Relaxed structures from a DFT study of N at the Σ9 (221)[1-10] symmetric tilt grain boundary in fcc Rh

They can include metastable forms and reference structures, such as a clean host or a free molecule. Learned potentials proposed many of the starting structures, and made any amorphous part.

A bicrystal and its third vector (NRh152), relaxed in r2SCAN:
153
Lattice="5.3749 8.0623 0.009 -5.3749 8.0623 0.009 0 0.0274 24.654" pbc="T T T"
Rh 0.671 2.042 0.544
Rh -2.018 10.103 0.547
Rh 0.671 10.102 0.549
Rh 3.359 10.103 0.546
Rh -0.673 4.204 1.089
Rh 2.015 4.204 1.098
Rh -0.672 12.265 1.098
Rh 2.013 12.265 1.098
Rh -2.017 6.541 1.676
Rh 0.671 6.541 1.684
Rh 3.358 6.541 1.676
Rh 0.671 14.602 1.682
Rh -3.361 8.725 2.38
Rh -0.673 8.724 2.372
Rh 2.014 8.724 2.372
Rh 4.703 8.725 2.371
Rh 0.671 2.914 3.011
Rh -2.016 10.976 3.013
Rh 0.671 10.975 3.014
Rh 3.358 10.976 3.013
Rh -3.36 5.16 3.596
Rh -0.673 5.162 3.596
Rh 2.014 5.162 3.605
Rh -0.673 13.222 3.605
Rh -4.704 7.375 4.239
Rh -2.016 7.381 4.24
Rh 0.671 7.384 4.249
Rh 3.358 7.381 4.24
Rh -0.673 1.561 4.886
Rh -3.36 9.624 4.904
Rh -0.674 9.627 4.908
Rh 2.015 9.627 4.908
Rh -2.018 3.826 5.511
Rh 0.671 3.824 5.511
Rh -2.016 11.888 5.52
Rh 0.671 11.888 5.518
Rh -3.36 6.035 6.149
Rh -0.676 6.045 6.142
Rh 2.017 6.045 6.151
Rh -0.673 14.098 6.158
Rh -4.704 8.256 6.784
Rh -2.02 8.268 6.78
Rh 0.671 8.269 6.785
Rh 3.361 8.268 6.78
Rh -0.664 2.457 7.382
Rh -3.369 10.519 7.4
Rh -0.674 10.528 7.398
Rh 2.016 10.528 7.398
Rh 0.671 4.707 8.015
Rh -2.012 4.695 8.062
Rh -2.022 12.757 8.071
Rh 0.671 12.757 8.064
Rh -3.359 6.916 8.675
Rh -0.678 6.933 8.672
Rh 2.02 6.933 8.681
Rh -0.674 14.978 8.684
Rh 0.671 1.074 9.259
Rh -2.02 9.192 9.294
Rh 0.671 9.183 9.286
Rh 3.362 9.192 9.294
Rh -0.712 3.358 9.963
Rh 2.054 3.358 9.972
Rh -0.661 11.427 9.96
Rh 2.003 11.427 9.96
Rh -2.049 5.569 10.641
Rh 0.671 5.636 10.616
Rh 3.391 5.569 10.641
Rh 0.671 13.6 10.66
Rh -3.343 7.86 11.156
Rh -0.668 7.892 11.167
Rh 2.01 7.892 11.176
Rh 4.685 7.86 11.156
N 0.671 3.779 11.336
Rh -1.993 10.017 11.81
Rh 3.335 10.017 11.81
Rh 0.671 10.051 11.792
Rh 0.671 1.845 11.855
Rh -3.367 6.073 12.886
Rh -0.701 6.117 12.891
Rh 2.042 6.117 12.9
Rh -0.667 14.135 12.895
Rh -2.028 3.904 13.429
Rh 0.671 3.924 13.384
Rh -2.005 11.966 13.438
Rh 0.671 11.963 13.433
Rh -0.69 1.589 14.056
Rh -3.343 9.651 14.074
Rh -0.666 9.651 14.051
Rh 2.008 9.651 14.051
Rh -4.704 7.459 14.708
Rh -2.02 7.458 14.71
Rh 0.671 7.455 14.719
Rh 3.362 7.458 14.71
Rh -0.671 5.206 15.343
Rh -3.362 5.205 15.354
Rh 2.013 5.206 15.352
Rh -0.671 13.267 15.363
Rh 0.671 2.966 15.949
Rh -2.018 11.027 15.96
Rh 0.671 11.025 15.963
Rh 3.36 11.027 15.96
Rh -3.36 8.799 16.608
Rh -0.673 8.797 16.602
Rh 2.015 8.797 16.602
Rh 4.702 8.799 16.599
Rh -2.016 6.552 17.247
Rh 3.358 6.552 17.247
Rh 0.671 6.549 17.25
Rh 0.671 14.615 17.252
Rh -0.672 4.291 17.859
Rh 2.014 4.291 17.868
Rh -0.673 12.356 17.874
Rh 2.015 12.356 17.874
Rh 0.671 2.074 18.515
Rh -2.018 10.137 18.503
Rh 0.671 10.135 18.503
Rh 3.36 10.137 18.503
Rh -3.36 7.917 19.124
Rh -0.673 7.918 19.125
Rh 2.014 7.918 19.134
Rh 4.702 7.917 19.124
Rh -2.016 5.658 19.739
Rh 0.671 5.657 19.745
Rh 3.358 5.658 19.739
Rh 0.671 13.722 19.748
Rh -0.674 3.417 20.397
Rh 2.015 3.417 20.406
Rh -0.672 11.478 20.407
Rh 2.014 11.478 20.407
Rh 0.671 1.193 21.043
Rh -2.016 9.255 21.047
Rh 0.671 9.255 21.046
Rh 3.358 9.255 21.047
Rh -3.36 7.003 21.631
Rh -0.673 7.004 21.629
Rh 2.015 7.004 21.638
Rh -0.673 15.065 21.64
Rh -2.017 4.754 22.278
Rh 0.671 4.756 22.286
Rh -2.017 12.816 22.287
Rh 0.671 12.816 22.286
Rh -0.673 2.571 22.963
Rh -3.361 10.634 22.98
Rh -0.673 10.634 22.974
Rh 2.015 10.634 22.974
Rh -2.016 8.295 23.547
Rh 0.671 8.294 23.549
Rh 3.357 8.295 23.547
Rh -4.704 8.295 23.552
Rh -3.361 6.134 24.099
Rh -0.673 6.135 24.099
Rh 2.015 6.135 24.108
Rh -0.673 14.196 24.108
